Relaxed structures: LiAgGa2Se4

In LiAgGa2Se4, one Se atom in 20 was replaced by Te or I. All runs used one cell of 40 atoms, in which the atoms and the lattice relaxed.

Te substituting for Se in LiAgGa2Se4 (I-4), 1 in 20, relaxed in r2SCAN:
40
Lattice="3.0107 8.9366 5.4807 -8.9609 2.9706 5.456 -2.986 -8.9396 5.4722" pbc="T T T"
Ag -3.044 -0.087 2.844
Ga 0.08 3.004 2.803
Se -1.305 -1.548 4.212
Se -4.657 1.534 4.168
Se -1.306 4.437 4.176
Li -2.996 -3.015 5.477
Ga -5.981 -0.015 5.474
Li -2.971 2.972 5.47
Ga -0.001 5.982 5.496
Te -4.408 -7.423 6.775
Se -4.438 -1.343 6.781
Se -7.508 1.316 6.796
Se -1.518 1.332 6.811
Se -4.437 4.629 6.78
Se 1.531 4.662 6.831
Se -1.546 7.313 6.8
Ag -5.936 -3.006 8.208
Ga -8.964 0 8.212
Ga -2.999 0.002 8.187
Ag -6.014 3.019 8.168
Ag 0.01 2.983 8.219
Ga -2.994 5.969 8.19
Se -10.266 -4.489 9.572
Se -7.612 -1.464 9.588
Se -1.677 -1.472 9.579
Se -4.36 1.462 9.552
Se -1.662 4.521 9.588
Se -4.313 7.409 9.623
Se -7.569 4.52 9.68
Ga -8.946 -2.975 10.931
Li -5.974 0.006 10.913
Ga -3.025 2.989 10.874
Ga -8.931 2.978 10.962
Li -5.948 5.989 10.996
Se -10.454 -1.64 12.274
Se -7.393 1.65 12.28
Se -4.487 4.323 12.266
Ag -8.919 0.001 13.673
Ga -5.924 2.983 13.668
Li -8.81 2.814 16.212

Te substituting for Se in LiAgGa2Se4 (I-4), 1 in 20, relaxed in PBEsol:
40
Lattice="2.9822 8.8305 5.4845 -8.8598 2.9282 5.4625 -2.9575 -8.839 5.4849" pbc="T T T"
Ag -3.006 -0.08 2.841
Ga 0.082 2.968 2.8
Se -1.328 -1.526 4.216
Se -4.578 1.503 4.169
Se -1.324 4.385 4.171
Li -2.966 -2.992 5.484
Ga -5.917 -0.022 5.485
Li -2.936 2.928 5.473
Ga -0.006 5.906 5.504
Te -4.349 -7.379 6.78
Se -4.393 -1.365 6.796
Se -7.418 1.325 6.816
Se -1.496 1.345 6.829
Se -4.391 4.537 6.791
Se 1.51 4.575 6.841
Se -1.522 7.254 6.819
Ag -5.871 -2.971 8.223
Ga -8.869 -0.008 8.224
Ga -2.969 -0.002 8.199
Ag 0.01 2.95 8.226
Ag -5.94 2.977 8.183
Ga -2.963 5.892 8.2
Se -10.185 -4.433 9.58
Se -7.502 -1.46 9.599
Se -1.641 -1.466 9.594
Se -4.342 1.443 9.565
Se -1.615 4.455 9.596
Se -4.295 7.32 9.632
Se -7.455 4.452 9.686
Li -5.909 -0.005 10.93
Ga -2.983 2.941 10.892
Ga -8.849 -2.948 10.951
Ga -8.832 2.934 10.975
Li -5.877 5.904 11.013
Se -10.328 -1.596 12.304
Se -7.316 1.593 12.303
Se -4.42 4.291 12.292
Ag -8.818 0 13.703
Ga -5.854 2.941 13.686
Li -8.694 2.753 16.215

Te substituting for Se in LiAgGa2Se4 (I-4), 1 in 20, relaxed in r2SCAN+D3(BJ):
40
Lattice="2.9914 8.8752 5.4434 -8.9012 2.9492 5.4193 -2.9671 -8.8784 5.4356" pbc="T T T"
Ag -3.025 -0.089 2.832
Ga 0.08 2.982 2.784
Se -4.617 1.529 4.148
Se -1.306 -1.544 4.193
Se -1.308 4.398 4.154
Li -2.978 -2.997 5.44
Ga -5.944 -0.016 5.438
Li -2.951 2.95 5.433
Ga -0.003 5.941 5.46
Te -4.372 -7.388 6.725
Se -4.404 -1.345 6.728
Se -7.465 1.318 6.745
Se -4.4 4.587 6.728
Se -1.543 7.275 6.749
Se -1.513 1.333 6.76
Se 1.526 4.622 6.78
Ga -2.982 0.002 8.13
Ag -5.976 3 8.111
Ga -2.975 5.928 8.135
Ag -5.895 -2.986 8.154
Ga -8.905 0 8.157
Ag 0.009 2.963 8.162
Se -10.206 -4.462 9.51
Se -1.661 -1.459 9.516
Se -7.551 -1.449 9.528
Se -4.342 1.448 9.491
Se -1.64 4.495 9.529
Se -7.508 4.495 9.623
Se -4.296 7.351 9.565
Li -5.935 0.006 10.837
Ga -3.002 2.966 10.802
Ga -8.886 -2.954 10.858
Ga -8.87 2.957 10.889
Li -5.908 5.948 10.926
Se -10.391 -1.62 12.186
Se -7.336 1.628 12.193
Se -4.459 4.302 12.179
Ag -8.859 0 13.581
Ga -5.881 2.962 13.575
Li -8.75 2.791 16.091

Te substituting for Se in LiAgGa2Se4 (I-4), 1 in 20, relaxed in HISS:
40
Lattice="3.0036 8.9178 5.4546 -8.9405 2.965 5.4292 -2.9785 -8.9203 5.4452" pbc="T T T"
Ag -3.038 -0.084 2.825
Ga 0.081 2.998 2.792
Se -4.662 1.534 4.149
Se -1.286 -1.544 4.19
Se -1.285 4.427 4.158
Ga -5.967 -0.014 5.446
Li -2.964 2.967 5.442
Li -2.988 -3.006 5.451
Ga 0.002 5.97 5.47
Te -4.396 -7.386 6.741
Se -4.425 -1.322 6.745
Se -4.424 4.637 6.745
Se -7.492 1.298 6.759
Se -1.517 1.313 6.773
Se 1.532 4.668 6.794
Se -1.544 7.28 6.764
Ga -2.99 0.001 8.147
Ag -5.994 3.006 8.13
Ag -5.925 -2.999 8.165
Ga -8.943 0.001 8.171
Ag 0.011 2.976 8.178
Ga -2.987 5.956 8.15
Se -10.228 -4.482 9.53
Se -7.612 -1.457 9.545
Se -1.685 -1.462 9.539
Se -4.332 1.453 9.511
Se -1.675 4.513 9.545
Se -7.567 4.511 9.633
Se -4.286 7.392 9.578
Ga -3.02 2.985 10.822
Ga -8.925 -2.969 10.877
Li -5.961 0.005 10.863
Ga -8.911 2.972 10.906
Li -5.935 5.976 10.94
Se -10.432 -1.653 12.211
Se -7.376 1.663 12.217
Se -4.483 4.297 12.203
Ag -8.903 0.001 13.606
Ga -5.913 2.976 13.603
Li -8.794 2.815 16.144

I substituting for Se in LiAgGa2Se4 (I-4), 1 in 20, relaxed in r2SCAN:
40
Lattice="3.0343 8.9282 5.5924 -8.9377 2.9797 5.4981 -2.9519 -8.9169 5.5302" pbc="T T T"
Ag -3.1 -0.225 3.01
Ga 0.306 3.05 3.018
Se -4.628 1.563 4.206
Se -1.22 -1.518 4.265
Se -1.244 4.448 4.275
Li -2.968 -3.041 5.456
Ga -5.946 -0.015 5.496
Li -2.936 2.981 5.559
Ga 0.027 6.018 5.609
Se -4.391 -1.378 6.773
Se -7.482 1.325 6.813
Se -4.399 4.668 6.846
I -4.399 -7.25 6.933
Se -1.474 1.329 6.901
Se -1.526 7.377 6.885
Se 1.546 4.696 6.974
Ga -2.977 -0.043 8.227
Ag -5.975 3.013 8.179
Ag -5.817 -3.008 8.3
Ga -8.902 0.016 8.275
Ag 0.052 2.964 8.348
Ga -2.957 6.005 8.28
Se -7.548 -1.459 9.643
Se -4.422 1.361 9.555
Se -10.253 -4.456 9.71
Se -1.631 -1.424 9.712
Se -1.655 4.52 9.667
Se -4.277 7.413 9.758
Se -7.374 4.475 9.882
Ga -3.194 3.024 10.859
Ga -8.877 -2.936 11.029
Li -5.985 0.01 11.036
Ga -8.831 2.984 11.133
Li -5.859 6.027 11.243
Se -10.373 -1.588 12.382
Se -7.329 1.649 12.487
Se -4.429 4.354 12.516
Ag -8.877 0.005 13.875
Ga -5.89 3.014 13.885
Li -8.789 2.856 16.473

I substituting for Se in LiAgGa2Se4 (I-4), 1 in 20, relaxed in PBEsol:
40
Lattice="2.9855 8.8401 5.5906 -8.8443 2.9526 5.5199 -2.926 -8.829 5.5402" pbc="T T T"
Ag -3.064 -0.195 2.989
Ga 0.284 3.054 3.005
Se -4.552 1.538 4.216
Se -1.256 -1.503 4.256
Se -1.294 4.413 4.265
Li -2.947 -2.994 5.471
Ga -5.887 -0.015 5.517
Li -2.917 2.948 5.573
Ga 0.006 5.949 5.613
Se -4.354 -1.381 6.811
Se -7.392 1.341 6.85
I -4.38 -7.204 6.931
Se -1.46 1.351 6.916
Se -4.373 4.583 6.872
Se -1.522 7.32 6.906
Se 1.509 4.608 6.971
Ag -5.893 2.961 8.225
Ag -5.776 -2.952 8.318
Ga -8.816 0.014 8.298
Ga -2.934 -0.04 8.253
Ag 0.043 2.936 8.349
Ga -2.947 5.94 8.297
Se -4.375 1.358 9.613
Se -10.178 -4.406 9.727
Se -7.448 -1.447 9.668
Se -1.595 -1.435 9.726
Se -1.613 4.464 9.678
Se -4.277 7.337 9.773
Se -7.306 4.42 9.855
Ga -3.171 3.035 10.883
Ga -8.793 -2.909 11.055
Li -5.937 0.013 11.072
Ga -8.761 2.959 11.144
Li -5.831 5.953 11.24
Se -10.272 -1.535 12.402
Se -7.281 1.608 12.508
Se -4.391 4.339 12.541
Ag -8.794 0.003 13.899
Ga -5.852 2.977 13.907
Li -8.713 2.828 16.508

I substituting for Se in LiAgGa2Se4 (I-4), 1 in 20, relaxed in r2SCAN+D3(BJ):
40
Lattice="3.0307 8.8516 5.5575 -8.8687 2.9473 5.4431 -2.9283 -8.8428 5.4886" pbc="T T T"
Ag -3.072 -0.239 2.991
Ga 0.34 3.027 3.02
Se -4.587 1.554 4.167
Se -1.209 -1.521 4.257
Se -1.218 4.401 4.25
Li -2.948 -3.047 5.4
Ga -5.901 -0.021 5.443
Li -2.906 2.946 5.499
Ga 0.048 5.977 5.569
Se -4.346 -1.39 6.694
Se -7.437 1.32 6.738
Se -1.465 1.332 6.845
Se -4.338 4.621 6.773
Se -1.503 7.335 6.819
I -4.293 -7.216 6.948
Se 1.552 4.652 6.925
Ag -5.938 3.007 8.081
Ag -5.757 -3.007 8.222
Ga -8.829 0.009 8.2
Ga -2.972 -0.043 8.15
Ga -2.909 5.951 8.217
Ag 0.058 2.941 8.298
Se -4.439 1.327 9.447
Se -10.19 -4.425 9.634
Se -7.477 -1.456 9.559
Se -1.608 -1.385 9.64
Se -1.631 4.481 9.609
Se -4.24 7.345 9.681
Se -7.28 4.452 9.824
Ga -3.134 2.918 10.792
Ga -8.803 -2.922 10.938
Li -5.941 -0.003 10.94
Ga -8.755 2.959 11.042
Li -5.779 5.981 11.172
Se -10.288 -1.571 12.291
Se -7.25 1.631 12.377
Se -4.376 4.314 12.41
Ag -8.793 0.017 13.771
Ga -5.823 2.994 13.774
Li -8.712 2.83 16.342
